Relaxed structures from a DFT study of interstitial O near the interface of amorphous Al2O3 on amorphous InGaZn4O7

They can include metastable forms and reference structures, such as a clean host or a free molecule. Learned potentials proposed many of the starting structures, and made any amorphous part.

A periodic cell (Al52Ga11In11O156Zn44, charge -2), relaxed in r2SCAN:
274
Lattice="11 0 0 0 11 0 0 0 25.5228" pbc="T T T"
Al 3.637 1.344 0.012
Zn 3.602 4.398 0.022
O 5.581 3.902 0.111
O 8.459 7.648 0.112
Zn 0.576 1.37 0.221
Al 10.729 4.562 0.365
Zn 5.177 8.648 0.444
In 7.495 5.728 0.508
Zn 2.25 7.037 0.477
Ga 6.679 0.454 0.558
Zn 10.42 7.701 0.614
O 7.034 9.681 0.648
O 3.301 8.92 0.784
Zn 8.604 2.381 1.412
O 3.08 5.6 1.4
O 6.044 7.109 1.37
O 3.929 1.901 1.66
O 10.396 1.574 1.786
O 7.768 4.096 2.009
O 6.869 1.407 2.125
O 0.057 4.367 2.094
O 1.184 7.614 2.148
O 9.503 6.65 2.214
In 5.7 3.209 2.295
In 7.821 8.212 2.255
Zn 4.525 6.495 2.416
Zn 1.44 5.655 2.59
Zn 2.597 8.986 2.674
Zn 10.7 10.885 2.669
Ga 3.045 1.018 3.041
O 9.571 9.366 2.959
O 1.662 10.712 2.968
Zn 0.291 2.766 3.213
O 4.89 4.851 3.329
Zn 10.68 7.72 3.488
In 8.857 5.08 3.632
O 6.972 9.607 3.63
O 3.921 7.884 3.681
Zn 6.211 0.542 3.796
O 2.136 2.432 3.847
O 4.305 10.909 3.75
O 7.529 6.825 3.887
O 5.284 2.423 4.35
O 1.984 5.491 4.482
Ga 8.666 10.141 4.532
Zn 5.478 8.742 4.587
O 10.296 0.288 4.699
O 10.187 3.426 4.716
In 3.459 3.846 4.668
Zn 5.949 5.715 4.814
O 0.963 8.438 4.901
Zn 1.034 10.401 5.005
O 9.975 6.396 5.112
Zn 2.66 7.322 5.095
O 7.532 4.584 5.215
O 7.647 0.559 5.261
Zn 4.249 0.435 5.648
In 0.368 4.861 5.739
Ga 8.057 7.191 5.719
Zn 9.41 1.708 5.835
O 8.913 8.879 5.866
O 6.216 7.312 5.968
O 4.663 4.675 6.085
O 2.377 0.186 6.183
In 6.397 3.137 6.159
O 5.156 9.794 6.187
In 10.722 7.958 6.599
O 1.818 3.587 6.664
Zn 1.509 1.674 6.942
O 3.229 7.785 6.886
Zn 6.693 10.878 6.87
O 5.324 1.445 7.005
O 8.153 2.318 7.231
Zn 5.252 8.266 7.418
O 0.598 6.165 7.456
Zn 2.658 9.606 7.456
O 10.718 1.508 7.572
O 8.745 6.985 7.661
O 0.704 9.377 7.695
Zn 4.695 5.17 7.931
O 6.245 4.051 8.208
Zn 2.336 6.806 8.261
Zn 4.215 1.154 8.544
Zn 9.666 2.87 8.509
Ga 1.973 3.835 8.512
O 6.75 9.74 8.466
O 5.556 6.779 8.643
Zn 0.011 10.891 8.632
Zn 7.308 5.683 8.689
Zn 6.96 2.367 8.809
O 2.574 2.125 8.904
Zn 10.258 5.752 8.915
O 3.83 10.271 8.903
In 8.336 8.559 9.05
O 3.126 5.112 9.128
O 8.785 4.527 9.298
O 0.399 3.999 9.428
O 9.487 10.173 9.725
O 5.653 1.413 9.938
O 2.465 7.678 9.936
O 8.571 2.089 10.101
Zn 5.72 10.275 10.117
O 10.492 7.125 10.272
O 1.165 10.985 10.256
O 7.571 7.171 10.41
Zn 5.575 7.303 10.466
In 2.855 9.621 10.684
Ga 8.561 0.418 10.849
In 2.142 1.72 10.966
Ga 8.421 3.741 11.058
Ga 1.119 7.26 11.077
Zn 3.492 5.145 11.165
O 4.791 8.889 11.284
Ga 5.407 2.496 11.387
O 6.607 3.919 11.367
Zn 0.414 4.419 11.358
Zn 10.784 9.985 11.371
O 7.144 10.492 11.441
O 3.714 3.221 11.574
Zn 9.012 6.989 11.688
O 3.472 0.335 11.824
O 9.606 4.96 11.829
O 4.94 6.154 11.988
O 1.195 8.828 12.043
O 1.717 5.765 12.078
O 9.802 0.432 12.199
O 0.733 2.684 12.174
O 9.401 8.661 12.666
Zn 6.481 5.318 12.781
O 8.464 2.672 12.901
Zn 4.732 7.868 12.992
Zn 7.747 9.595 13.022
O 5.624 1.651 13.141
Ga 10.184 2 13.12
Al 4.114 0.552 13.42
O 8.005 6.247 13.616
Zn 0.024 8.606 13.681
Zn 9.667 5.304 13.774
O 3.006 7.549 13.886
Zn 4.301 3.28 14.003
Al 2.01 6.077 14.01
Ga 7.116 2.433 14.11
Zn 1.571 2.709 14.132
O 6.341 8.337 14.111
O 2.727 4.438 14.243
O 0.231 6.695 14.238
O 3.185 1.671 14.31
O 6.186 4.081 14.337
O 4.228 10.002 14.34
O 10.557 3.783 14.395
O 0.176 1.295 14.451
O 7.214 10.647 14.617
O 1.242 9.655 14.829
Al 2.857 8.941 14.941
Al 7.573 7.325 14.968
Al 5.79 9.772 15.255
Al 0.368 0.021 15.555
O 7.797 1.897 15.772
O 9.034 7.839 15.855
Al 8.133 0.19 15.982
Al 5.896 4.782 16.047
O 4.349 5.7 16.003
O 1.836 6.02 16
O 9.72 10.432 15.962
O 4.589 3.251 16.149
Al 10.77 3.788 16.113
Al 2.975 4.429 16.139
Al 0.203 6.72 16.058
O 6.82 6.381 16.229
O 1.499 3.259 16.268
O 5.326 0.166 16.561
O 10.117 5.434 16.607
O 3.184 8.437 16.588
O 6.354 8.905 16.701
O 7.398 4.164 16.978
Al 9.736 8.974 16.971
O 0.912 0.533 17.069
Al 4.835 1.791 17.099
O 0.34 8.206 17.066
O 9.853 2.876 17.241
Al 3.496 6.492 17.393
Al 1.625 1.997 17.534
Al 7.963 2.542 17.522
Al 8.549 5.38 17.538
O 7.739 0.006 17.728
Al 6.418 7.461 17.788
Al 1.929 8.669 17.835
O 3.291 1.526 17.945
O 3.071 4.725 17.928
Al 6.078 10.251 17.985
O 6.171 2.331 18.197
O 5.019 6.557 18.419
O 7.777 6.603 18.57
O 2.42 7.204 18.622
O 9.49 9.431 18.673
O 1.096 2.935 18.931
O 2.223 10.043 18.854
O 8.79 1.896 19.09
Al 10.199 3.071 19.102
O 9.169 4.573 19.09
O 5.986 8.819 19.074
Al 8.942 0.134 19.248
O 5.097 0.127 19.349
Al 3.337 0.345 19.274
Al 2.521 4.187 19.49
Al 5.746 3.08 19.72
O 6.458 4.678 20.042
O 3.946 3.083 20.079
O 1.137 5.297 20.063
Al 5.199 5.922 20.056
Al 10.011 8.503 20.07
Al 8.192 5.623 20.156
O 0.739 8.408 20.152
O 10.69 0.244 20.272
Al 2.03 6.965 20.335
O 9.351 6.987 20.457
Al 1.191 10.133 20.456
O 3.575 5.569 20.61
Al 5.046 8.637 20.564
O 7.771 10.793 20.568
O 2.46 0.4 20.821
Al 6.123 0.33 20.905
O 10.524 3.02 20.941
O 3.317 8.335 20.972
O 5.904 2.057 21.147
O 5.87 7.146 21.155
Al 0.582 4.348 21.41
O 9.536 9.169 21.647
Al 10.753 1.419 21.679
O 5.313 9.956 21.676
Al 4.23 2.61 21.83
O 2.212 3.737 21.995
O 8.407 5.531 22.014
O 1.852 6.647 22.138
Al 9.054 7.293 22.193
Al 8.427 10.443 22.248
O 0.95 10.048 22.415
O 9.254 1.095 22.54
Al 3.304 5.333 22.489
Al 2.357 0.298 22.626
O 3.977 1.129 22.775
O 4.721 4.068 22.757
Al 2.994 8.066 22.762
O 1.086 1.618 22.912
O 10.822 4.798 22.945
O 6.853 0.303 22.983
Al 5.993 7.222 23.049
O 7.639 7.96 22.964
O 4.237 6.822 23.122
Al 9.004 4.544 23.316
O 10.461 7.464 23.278
O 7.584 3.344 23.356
Al 5.086 10.533 23.412
Al 10.639 9.265 23.481
O 3.281 9.826 23.49
Al 7.919 1.628 23.568
Al 0.867 6.351 23.685
Al 1.672 3.264 23.753
Al 6.053 4.174 23.922
O 8.976 9.916 23.927
O 2.305 5.067 24.044
O 6.551 5.837 24.081
O 5.778 8.854 24.107
O 1.994 7.841 24.254
Al 7.687 8.864 24.582
O 3.072 2.743 24.713
Al 2.131 9.546 25.048
O 5.082 0.405 25.092
O 0.419 3.156 25.057
O 9.12 4.682 25.092
O 0.305 9.429 25.186
O 8.019 1.46 25.291
O 2.167 0.334 25.414
O 0.398 6.118 25.429

A periodic cell (Al52Ga11In11O156Zn44), relaxed in r2SCAN:
274
Lattice="11 0 0 0 11 0 0 0 25.5228" pbc="T T T"
Al 3.602 1.36 0.036
Zn 3.564 4.424 0.038
Zn 0.532 1.33 0.212
O 5.559 3.96 0.164
O 8.512 7.723 0.241
Zn 5.048 8.619 0.332
Al 10.666 4.574 0.358
Zn 2.206 6.997 0.418
Ga 6.625 0.532 0.498
Zn 10.496 7.908 0.462
O 6.98 9.76 0.539
In 7.443 5.757 0.587
O 3.198 8.864 0.785
Zn 8.611 2.317 1.423
O 2.995 5.614 1.437
O 5.993 7.188 1.366
O 3.954 1.875 1.691
O 10.407 1.551 1.837
O 6.869 1.393 2.107
O 7.761 4.028 2.078
O 10.872 4.442 2.144
O 0.907 7.601 2.096
In 7.679 8.545 2.101
In 5.69 3.204 2.28
Zn 4.468 6.528 2.392
Zn 1.364 5.681 2.603
O 9.004 6.499 2.632
Zn 2.394 8.92 2.648
Zn 10.738 10.874 2.8
O 9.53 9.347 2.921
Ga 3.049 0.955 3.05
O 1.678 10.692 2.968
Zn 0.365 2.743 3.162
O 4.873 4.882 3.316
O 7.876 6.968 3.546
Zn 10.556 7.722 3.578
O 3.814 7.916 3.628
O 6.923 9.694 3.643
In 8.969 4.667 3.733
O 2.182 2.437 3.81
O 4.386 10.991 3.831
Zn 6.295 0.654 3.864
O 5.498 2.522 4.376
O 1.98 5.455 4.459
Zn 5.301 8.932 4.469
Ga 8.644 10.036 4.584
O 10.263 3.293 4.748
In 3.457 3.834 4.685
O 10.292 0.156 4.776
Zn 5.793 5.723 4.818
O 0.936 8.357 4.889
O 10.009 6.24 5.09
Zn 2.631 7.298 5.09
O 7.578 4.918 5.312
Zn 0.952 10.286 5.347
O 7.696 0.469 5.366
O 6.324 7.367 5.607
Zn 4.286 0.494 5.709
Ga 8.15 6.9 5.731
In 0.429 4.8 5.781
O 8.957 8.662 5.758
Zn 9.451 1.557 5.937
O 4.674 4.66 6.103
O 2.439 0.216 6.203
In 6.465 3.217 6.204
O 5.101 9.762 6.214
In 10.726 7.881 6.647
O 1.889 3.567 6.676
O 3.281 7.736 6.847
Zn 6.669 10.82 6.914
O 5.39 1.46 7.025
Zn 1.566 1.647 7.051
O 8.219 2.439 7.181
Zn 5.376 8.155 7.26
O 0.746 9.495 7.434
Zn 2.826 9.589 7.434
O 0.634 6.131 7.469
O 10.742 1.48 7.593
O 8.788 6.92 7.668
Zn 4.712 5.121 7.983
O 6.273 4.036 8.225
Zn 2.394 6.784 8.24
O 6.783 9.639 8.437
Zn 9.734 2.866 8.546
Ga 2.013 3.836 8.54
O 5.623 6.759 8.546
Zn 4.266 1.179 8.579
Zn 0.061 10.839 8.642
Zn 7.025 2.354 8.813
Zn 7.344 5.642 8.787
O 2.596 2.117 8.906
O 3.87 10.297 8.926
Zn 10.277 5.716 8.953
O 3.154 5.121 9.148
In 8.379 8.504 9.105
O 8.816 4.482 9.329
O 0.426 3.988 9.426
O 9.531 10.141 9.697
O 5.712 1.397 9.935
O 2.383 7.74 9.855
O 8.6 2.053 10.083
Zn 5.729 10.228 10.081
O 10.459 7.153 10.24
O 1.186 10.966 10.25
O 7.565 7.088 10.399
Zn 5.564 7.278 10.403
In 2.873 9.613 10.697
Ga 8.581 0.379 10.827
In 2.156 1.699 10.984
Ga 8.442 3.695 11.097
Ga 1.098 7.269 11.05
Zn 3.491 5.114 11.226
O 4.793 8.842 11.248
O 6.62 3.907 11.345
Ga 5.427 2.478 11.387
Zn 0.43 4.404 11.381
Zn 10.803 9.984 11.402
O 7.186 10.395 11.372
O 3.725 3.191 11.535
Zn 8.999 6.961 11.718
O 3.498 0.319 11.819
O 9.625 4.951 11.83
O 4.959 6.145 11.947
O 1.719 5.777 12.044
O 1.21 8.814 12.043
O 9.802 0.426 12.189
O 0.74 2.667 12.166
O 9.414 8.652 12.644
Zn 6.488 5.306 12.767
O 8.465 2.651 12.879
Zn 4.748 7.848 12.98
Zn 7.756 9.584 13.021
O 5.644 1.632 13.128
Ga 10.191 1.99 13.129
Al 4.132 0.541 13.419
O 8.012 6.239 13.601
Zn 0.025 8.591 13.685
Zn 9.676 5.291 13.782
O 3.02 7.537 13.872
Zn 4.31 3.273 14.03
Al 2.01 6.079 14.015
Ga 7.12 2.431 14.105
Zn 1.579 2.693 14.144
O 6.351 8.326 14.101
O 2.727 4.436 14.222
O 0.226 6.676 14.221
O 3.2 1.668 14.295
O 6.188 4.079 14.325
O 4.236 9.987 14.329
O 0.204 1.26 14.427
O 10.532 3.739 14.385
O 7.219 10.641 14.602
O 1.246 9.63 14.832
Al 2.867 8.925 14.935
Al 7.581 7.314 14.962
Al 5.796 9.764 15.244
Al 0.372 0.001 15.554
O 7.799 1.897 15.758
O 9.052 7.826 15.838
Al 8.134 0.19 15.97
Al 5.893 4.779 16.044
O 4.349 5.704 16.001
O 1.827 6.021 15.984
Al 0.185 6.716 16.048
O 9.717 10.425 15.954
O 4.584 3.255 16.141
Al 10.752 3.775 16.105
Al 2.966 4.439 16.134
O 6.833 6.374 16.229
O 1.49 3.262 16.253
O 5.322 0.167 16.544
O 10.1 5.422 16.582
O 3.189 8.423 16.586
O 6.364 8.905 16.695
O 7.386 4.155 16.976
Al 9.732 8.969 16.967
O 0.906 0.53 17.065
Al 4.827 1.79 17.088
O 0.333 8.197 17.066
O 9.846 2.861 17.24
Al 3.498 6.501 17.392
Al 1.608 2.002 17.523
Al 7.951 2.535 17.521
Al 8.529 5.386 17.52
O 7.732 0.025 17.719
Al 6.412 7.465 17.79
Al 1.924 8.663 17.823
O 3.278 1.541 17.931
O 3.061 4.734 17.922
Al 6.072 10.254 17.966
O 6.153 2.335 18.196
O 5.013 6.565 18.427
O 7.771 6.61 18.569
O 2.413 7.205 18.623
O 9.472 9.435 18.667
O 2.214 10.04 18.843
O 1.083 2.943 18.921
O 8.772 1.909 19.099
Al 10.185 3.081 19.096
O 9.161 4.584 19.078
O 5.973 8.831 19.072
Al 8.931 0.146 19.235
Al 3.318 0.354 19.248
O 5.077 0.137 19.318
Al 2.492 4.189 19.471
Al 5.725 3.1 19.709
O 6.44 4.694 20.05
O 3.923 3.107 20.09
O 1.123 5.298 20.069
Al 8.178 5.626 20.142
Al 5.178 5.936 20.068
Al 9.994 8.509 20.063
O 0.72 8.414 20.154
O 10.669 0.254 20.264
Al 2.013 6.966 20.332
Al 1.177 10.146 20.424
O 9.334 6.995 20.464
O 3.558 5.586 20.633
Al 5.023 8.654 20.558
O 7.75 10.808 20.558
Al 6.096 0.347 20.845
O 2.439 0.426 20.796
O 10.515 3.035 20.941
O 3.297 8.344 20.98
O 5.885 2.068 21.14
O 5.844 7.167 21.176
Al 0.558 4.365 21.424
Al 10.735 1.434 21.667
O 9.511 9.184 21.651
O 5.29 9.993 21.655
Al 4.227 2.627 21.83
O 2.176 3.762 22.044
O 8.372 5.541 22.015
O 1.816 6.647 22.144
Al 9.026 7.29 22.189
Al 8.395 10.48 22.232
O 0.941 10.067 22.374
O 9.232 1.118 22.53
Al 3.267 5.34 22.502
Al 2.336 0.321 22.592
O 3.946 1.152 22.775
O 4.692 4.077 22.796
Al 2.959 8.072 22.754
O 1.056 1.623 22.935
O 6.832 0.321 23.004
O 10.779 4.809 22.972
O 7.632 7.924 23.016
Al 5.959 7.226 23.053
O 4.198 6.829 23.155
Al 8.952 4.576 23.335
O 10.423 7.488 23.292
O 7.545 3.374 23.377
Al 10.605 9.305 23.384
Al 5.059 10.575 23.379
Al 7.897 1.658 23.548
O 3.251 9.843 23.49
Al 0.814 6.357 23.676
Al 1.636 3.269 23.779
O 8.953 9.933 23.908
Al 6.025 4.206 23.953
O 2.261 5.096 24.089
O 6.521 5.869 24.14
O 5.745 8.865 24.074
O 1.931 7.863 24.242
Al 7.685 8.875 24.559
O 3.032 2.765 24.76
Al 2.106 9.575 25.014
O 5.034 0.43 25.074
O 0.384 3.159 25.11
O 9.05 4.732 25.127
O 0.28 9.53 25.104
O 8.013 1.496 25.275
O 0.316 6.149 25.445
O 2.156 0.338 25.463

A periodic cell (Al52Ga11In11O156Zn44), relaxed in r2SCAN:
274
Lattice="11 0 0 0 11 0 0 0 25.5228" pbc="T T T"
Zn 3.572 4.424 0.028
Al 3.584 1.357 0.054
Zn 0.517 1.349 0.19
O 5.579 3.973 0.183
O 8.487 7.739 0.199
Zn 5.014 8.643 0.295
Al 10.66 4.573 0.367
Zn 2.203 7.007 0.426
Ga 6.614 0.555 0.476
Zn 10.463 7.856 0.465
O 6.988 9.791 0.506
In 7.413 5.792 0.616
O 3.187 8.902 0.782
O 5.912 7.253 1.338
Zn 8.637 2.274 1.438
O 3.018 5.612 1.421
O 3.958 1.865 1.708
O 10.425 1.503 1.84
O 6.866 1.36 2.111
O 7.825 3.955 2.101
O 0.012 4.338 2.112
O 1.004 7.592 2.1
In 7.678 8.586 2.051
In 5.728 3.198 2.291
O 9.497 6.421 2.417
Zn 4.462 6.527 2.382
Zn 1.397 5.651 2.587
Zn 2.438 8.914 2.644
O 8.033 6.606 2.731
Zn 10.745 10.841 2.792
O 9.534 9.318 2.934
Ga 3.077 0.94 3.073
O 1.695 10.668 3.062
Zn 0.389 2.706 3.172
O 4.888 4.88 3.318
Zn 10.615 7.72 3.555
In 8.992 4.709 3.709
O 3.83 7.9 3.655
O 6.953 9.622 3.661
O 4.422 10.971 3.842
Zn 6.324 0.631 3.867
O 2.201 2.4 3.857
O 5.518 2.513 4.385
O 1.976 5.447 4.468
Zn 5.303 8.926 4.47
Ga 8.665 9.995 4.604
O 10.264 3.298 4.739
In 3.458 3.832 4.685
O 10.303 0.124 4.785
Zn 5.778 5.732 4.825
O 0.941 8.342 4.899
O 9.938 6.233 5.113
Zn 2.637 7.279 5.098
O 7.577 4.958 5.293
Zn 1.028 10.298 5.257
O 7.706 0.434 5.364
O 6.383 7.356 5.587
Zn 4.315 0.486 5.723
In 0.413 4.801 5.78
O 8.943 8.611 5.78
Zn 9.464 1.549 5.923
Ga 8.158 6.829 5.919
O 4.678 4.658 6.105
O 2.464 0.213 6.207
In 6.475 3.222 6.197
O 5.123 9.746 6.219
In 10.746 7.915 6.646
O 1.881 3.57 6.678
O 3.294 7.726 6.852
Zn 6.69 10.798 6.924
O 5.419 1.448 7.039
Zn 1.568 1.645 7.032
O 8.228 2.445 7.16
Zn 5.39 8.145 7.262
Zn 2.828 9.581 7.44
O 0.62 6.146 7.458
O 0.776 9.494 7.459
O 10.746 1.482 7.588
O 8.781 6.899 7.75
Zn 4.71 5.111 7.987
O 6.275 4.028 8.225
Zn 2.386 6.782 8.24
O 6.795 9.613 8.444
Zn 9.736 2.862 8.543
Ga 2.012 3.829 8.539
Zn 4.268 1.176 8.58
O 5.623 6.75 8.551
Zn 0.073 10.844 8.64
Zn 7.026 2.337 8.798
O 2.6 2.112 8.903
Zn 7.323 5.618 8.867
O 3.878 10.292 8.929
Zn 10.273 5.716 8.958
O 3.15 5.12 9.145
In 8.381 8.502 9.182
O 8.82 4.468 9.341
O 0.426 3.995 9.424
O 9.547 10.146 9.701
O 5.716 1.39 9.939
O 2.374 7.737 9.857
O 8.594 2.043 10.077
Zn 5.723 10.224 10.078
O 10.442 7.155 10.249
O 1.191 10.972 10.255
O 7.545 7.067 10.437
Zn 5.541 7.277 10.407
In 2.869 9.612 10.698
Ga 8.584 0.374 10.828
In 2.162 1.702 10.987
Ga 8.444 3.681 11.105
Ga 1.087 7.272 11.053
Zn 3.48 5.114 11.229
O 6.621 3.911 11.337
O 4.786 8.842 11.254
O 7.204 10.351 11.347
Ga 5.429 2.479 11.384
Zn 0.428 4.402 11.381
Zn 10.812 9.999 11.414
O 3.726 3.192 11.53
Zn 8.995 6.948 11.748
O 3.503 0.319 11.816
O 9.624 4.943 11.839
O 1.712 5.779 12.043
O 4.95 6.142 11.952
O 1.208 8.817 12.046
O 9.794 0.427 12.198
O 0.739 2.667 12.165
O 9.412 8.65 12.649
Zn 6.485 5.306 12.764
O 8.461 2.646 12.875
Zn 4.746 7.845 12.987
Zn 7.755 9.581 13.025
O 5.649 1.628 13.12
Ga 10.192 1.994 13.137
Al 4.137 0.539 13.417
O 8.01 6.234 13.607
Zn 0.023 8.59 13.69
Zn 9.674 5.284 13.792
O 3.016 7.536 13.872
Zn 4.31 3.276 14.033
Al 2.006 6.078 14.017
Ga 7.117 2.43 14.105
Zn 1.582 2.688 14.147
O 6.351 8.326 14.101
O 2.722 4.434 14.219
O 0.221 6.673 14.219
O 3.206 1.668 14.29
O 6.185 4.078 14.323
O 4.236 9.986 14.328
O 0.214 1.251 14.419
O 10.522 3.726 14.388
O 7.216 10.645 14.597
O 1.245 9.627 14.834
Al 2.866 8.924 14.937
Al 7.579 7.314 14.966
Al 5.796 9.766 15.246
Al 0.371 -0.001 15.555
O 7.801 1.899 15.754
O 9.056 7.82 15.836
O 9.714 10.421 15.948
Al 8.133 0.191 15.968
Al 5.89 4.781 16.045
O 4.343 5.702 15.997
O 1.82 6.018 15.981
Al 0.179 6.717 16.048
O 4.583 3.255 16.141
Al 10.75 3.772 16.108
Al 2.962 4.44 16.134
O 6.823 6.377 16.228
O 1.488 3.259 16.251
O 5.322 0.168 16.541
O 10.098 5.419 16.581
O 3.189 8.42 16.586
O 6.377 8.91 16.693
O 7.387 4.157 16.973
Al 9.73 8.968 16.965
O 0.899 0.533 17.066
Al 4.825 1.791 17.09
O 0.332 8.197 17.065
O 9.844 2.86 17.242
Al 3.498 6.501 17.393
Al 1.605 2.002 17.525
Al 7.95 2.535 17.521
Al 8.53 5.384 17.526
O 7.733 0.035 17.716
Al 6.411 7.468 17.79
Al 1.923 8.661 17.824
O 3.275 1.542 17.929
O 3.058 4.734 17.921
Al 6.074 10.259 17.966
O 6.151 2.341 18.194
O 5.013 6.562 18.422
O 7.772 6.613 18.567
O 2.415 7.204 18.623
O 9.468 9.437 18.663
O 2.214 10.041 18.838
O 1.081 2.946 18.919
O 8.769 1.913 19.101
Al 10.184 3.083 19.099
O 9.158 4.584 19.081
O 5.962 8.834 19.066
Al 8.933 0.15 19.235
Al 3.318 0.354 19.247
O 5.079 0.147 19.312
Al 2.489 4.192 19.473
Al 5.724 3.106 19.707
O 6.438 4.699 20.049
O 3.923 3.112 20.09
O 1.119 5.303 20.066
Al 8.176 5.627 20.147
Al 5.175 5.94 20.067
O 0.718 8.416 20.144
Al 9.991 8.507 20.057
O 10.668 0.259 20.259
Al 2.009 6.97 20.332
Al 1.173 10.146 20.421
O 9.339 6.991 20.461
O 3.555 5.588 20.633
Al 5.016 8.662 20.557
O 7.746 10.811 20.55
O 2.435 0.425 20.791
Al 6.096 0.357 20.845
O 10.517 3.041 20.939
O 3.29 8.351 20.979
O 5.887 2.078 21.138
O 5.837 7.175 21.17
Al 0.551 4.377 21.425
O 9.508 9.186 21.64
O 5.279 10.006 21.646
Al 10.736 1.44 21.664
Al 4.23 2.636 21.831
O 2.171 3.767 22.04
O 8.361 5.552 22.021
O 1.812 6.652 22.143
Al 9.023 7.299 22.184
Al 8.397 10.487 22.222
O 0.934 10.066 22.373
O 9.229 1.127 22.518
Al 3.263 5.345 22.504
Al 2.333 0.322 22.585
O 3.941 1.159 22.766
O 4.691 4.08 22.81
Al 2.951 8.079 22.755
O 1.059 1.622 22.928
O 6.829 0.334 22.996
O 10.77 4.829 22.966
Al 5.953 7.235 23.047
O 7.62 7.944 22.991
O 4.193 6.837 23.15
O 10.417 7.491 23.291
O 7.548 3.388 23.381
Al 8.946 4.602 23.354
Al 10.601 9.304 23.391
Al 5.049 10.59 23.37
Al 7.899 1.67 23.541
O 3.239 9.856 23.49
Al 0.811 6.36 23.677
Al 1.63 3.272 23.774
O 8.952 9.946 23.893
Al 6.034 4.22 23.962
O 2.261 5.093 24.084
O 6.513 5.887 24.144
O 5.736 8.885 24.054
O 1.931 7.866 24.244
Al 7.675 8.893 24.534
O 3.014 2.762 24.776
Al 2.083 9.579 25.017
O 5.018 0.445 25.067
O 0.34 3.158 25.064
O 9.036 4.767 25.145
O 0.262 9.511 25.118
O 8.012 1.511 25.27
O 0.326 6.141 25.443
O 2.134 0.34 25.486
